Relaxed structures: I4mm Pb2ZrTiO6(100) [perovskite (110)] on Pnma LaScO3(100)

1 cell of Pb2ZrTiO6(100) on 1 of LaScO3(100), with [010] along [001]; the film is strained by −0.2% and −2.5% in the plane and +1.2% along its normal. The learned potential PET-MAD placed the film on the substrate, for up to three pairs of terminations. DFT then relaxed up to 6 Å on each side of the interface, with the rest of the substrate held and the rest of the film rigid, and the same atoms of each slab alone.

The interface (14 La, 84 O, 14 Pb, 14 Sc, 7 Ti and 7 Zr atoms), relaxed in r2SCAN+rVV10:
140
Lattice="5.6724 0 0 0 8.0829 0 0 0 53.76" pbc="T T F"
O 3.719 0.116 7.202
O 3.719 3.926 7.199
O 0.506 2.023 7.833
La 2.951 6.065 7.918
Sc 5.505 0.099 8.139
Sc 5.503 3.946 8.138
La 2.805 2.026 8.23
O 5.271 6.064 8.218
O 1.635 4.442 9.235
O 1.635 7.681 9.236
O 4.559 0.4 9.853
O 4.556 3.637 9.852
La 0.1 6.063 10.679
O 2.276 2.022 10.752
Sc 2.808 0.011 10.942
Sc 2.808 4.032 10.943
O 3.377 6.063 11.073
La 5.62 2.022 11.254
O 1.157 4.469 12.139
O 1.157 7.655 12.139
O 3.993 0.427 12.671
O 3.993 3.614 12.671
La 2.774 6.062 13.598
O 0.564 2.021 13.664
Sc 0 0 13.852
Sc 0 4.041 13.852
O 5.108 6.062 14.04
La 2.898 2.021 14.106
O 1.679 4.469 15.032
O 1.679 7.655 15.032
O 4.516 0.427 15.565
O 4.516 3.614 15.565
La 0.062 6.062 16.491
O 2.272 2.021 16.557
Sc 2.836 0 16.745
Sc 2.836 4.041 16.745
O 3.4 6.062 16.933
La 5.61 2.021 16.999
O 1.157 4.469 17.925
O 1.157 7.655 17.925
O 3.993 0.427 18.458
O 3.993 3.614 18.458
La 2.774 6.062 19.384
O 0.564 2.021 19.45
Sc 0 0 19.638
Sc 0 4.041 19.638
O 5.108 6.062 19.826
La 2.898 2.021 19.892
O 1.679 4.469 20.818
O 1.679 7.655 20.818
O 4.516 0.418 21.334
O 4.511 3.624 21.329
La 0.068 6.059 22.295
O 2.297 2.015 22.366
Sc 2.843 4.054 22.523
Sc 2.85 8.066 22.518
La 5.615 2.032 22.749
O 3.405 6.06 22.739
O 1.175 4.46 23.698
O 1.214 7.64 23.744
O 4.031 0.401 24.194
O 4.019 3.619 24.186
O 0.511 2.007 25.175
La 2.794 6.074 25.229
Sc 0 0 25.383
Sc 5.665 4.045 25.389
O 5.175 6.058 25.526
La 2.869 2.009 25.571
O 1.737 4.211 26.51
O 1.718 7.865 26.624
O 4.413 0.266 27.045
O 4.414 3.604 26.986
O 3.142 6.095 28.03
Pb 5.521 6.302 28.075
Ti 2.815 0.031 28.221
O 2.592 1.915 28.16
Zr 2.826 4.109 28.26
Pb 5.593 2.087 28.364
O 1.429 7.846 29.545
O 1.339 4.032 29.689
O 4.142 7.99 29.705
O 4.222 3.859 29.81
Zr 0.042 0.048 31.082
O 0.037 2.021 31.087
Ti 0.03 4.116 31.084
Pb 2.909 2.304 31.182
O 5.558 5.941 31.165
Pb 2.942 6.337 31.185
O 4.311 3.833 32.539
O 1.394 3.891 32.493
O 1.468 7.919 32.592
O 4.226 7.922 32.591
Ti 2.848 0.09 33.984
O 2.845 1.894 33.988
Pb 0.015 2.339 33.985
Zr 2.848 4.135 33.984
O 2.848 6.074 33.986
Pb 0.014 6.389 33.984
O 1.467 7.918 35.379
O 4.226 7.918 35.381
O 1.39 3.88 35.466
O 4.305 3.877 35.466
Zr 0.012 0.093 36.859
O 0.011 2.033 36.861
Pb 2.85 2.348 36.858
Ti 0.012 4.131 36.859
O 0.009 5.936 36.862
Pb 2.851 6.38 36.859
O 1.39 3.877 38.255
O 4.303 3.876 38.253
O 1.468 7.919 38.341
O 4.226 7.922 38.34
Ti 2.848 0.09 39.733
O 2.845 1.894 39.737
Pb 0.015 2.339 39.734
Zr 2.848 4.135 39.733
O 2.848 6.074 39.736
Pb 0.014 6.389 39.733
O 1.467 7.918 41.128
O 4.226 7.918 41.13
O 1.39 3.88 41.215
O 4.305 3.877 41.215
Pb 2.926 6.265 42.438
Pb 2.718 2.314 42.56
O 5.564 5.95 42.602
Zr 0.04 0.056 42.658
O 0.115 2.038 42.678
Ti 5.595 4.105 42.697
O 1.54 4.054 43.821
O 3.965 8.007 43.808
O 4.403 3.939 44.149
O 1.166 7.933 44.365
Ti 3.058 0.023 45.378
O 2.64 1.911 45.507
Zr 2.589 4.107 45.478
Pb 0.094 2.065 45.566
O 2.756 6.136 45.627
Pb 0.003 6.221 45.612
O 4.449 0.011 46.481
O 1 3.986 46.578

The strained slab of I4mm Pb2ZrTiO6(100) [perovskite (110)] alone (42 O, 14 Pb, 7 Ti and 7 Zr atoms), relaxed in r2SCAN+rVV10:
70
Lattice="5.6724 0 0 0 8.0829 0 0 0 33.6" pbc="T T F"
O 1.357 0.054 7.14
O 4.715 4.03 7.135
Pb 0.187 6.21 7.985
Pb 5.654 2.077 8.102
O 2.785 6.098 8.119
O 3.108 1.926 8.219
Zr 3.117 4.09 8.218
Ti 2.7 0.03 8.29
O 4.59 7.885 9.226
O 1.234 3.885 9.44
O 1.765 8.065 9.847
O 4.101 4.087 9.921
O 5.582 2.024 10.914
Ti 0.093 4.083 10.948
Zr 5.658 0.032 10.974
O 0.197 5.943 10.996
Pb 2.951 2.254 11.078
Pb 2.759 6.227 11.173
O 1.504 3.868 12.315
O 4.437 3.878 12.534
O 1.486 7.91 12.501
O 4.244 7.913 12.5
Ti 2.865 0.081 13.893
O 2.862 1.885 13.897
Pb 0.032 2.33 13.894
Zr 2.866 4.126 13.893
O 2.865 6.065 13.896
Pb 0.032 6.381 13.893
O 1.485 7.909 15.288
O 4.243 7.91 15.29
O 1.407 3.872 15.375
O 4.322 3.869 15.375
Zr 0.03 0.085 16.768
O 0.029 2.024 16.77
Pb 2.868 2.339 16.767
Ti 0.029 4.123 16.768
O 0.026 5.927 16.771
Pb 2.869 6.371 16.768
O 1.407 3.868 18.164
O 4.321 3.868 18.163
O 1.486 7.91 18.25
O 4.244 7.913 18.249
Ti 2.865 0.081 19.642
O 2.862 1.885 19.646
Pb 0.032 2.33 19.643
Zr 2.866 4.126 19.642
O 2.865 6.065 19.645
Pb 0.032 6.381 19.642
O 1.485 7.909 21.037
O 4.243 7.91 21.039
O 1.407 3.872 21.124
O 4.322 3.869 21.124
Pb 2.944 6.257 22.347
Pb 2.736 2.305 22.47
O 5.582 5.941 22.512
Zr 0.057 0.047 22.567
O 0.133 2.03 22.587
Ti 5.612 4.096 22.606
O 1.558 4.045 23.73
O 3.983 7.998 23.717
O 4.42 3.93 24.058
O 1.183 7.924 24.274
Ti 3.075 0.015 25.287
O 2.657 1.902 25.416
Zr 2.606 4.098 25.387
Pb 0.111 2.057 25.475
O 2.773 6.128 25.535
Pb 0.021 6.213 25.521
O 4.466 0.003 26.39
O 1.017 3.977 26.487
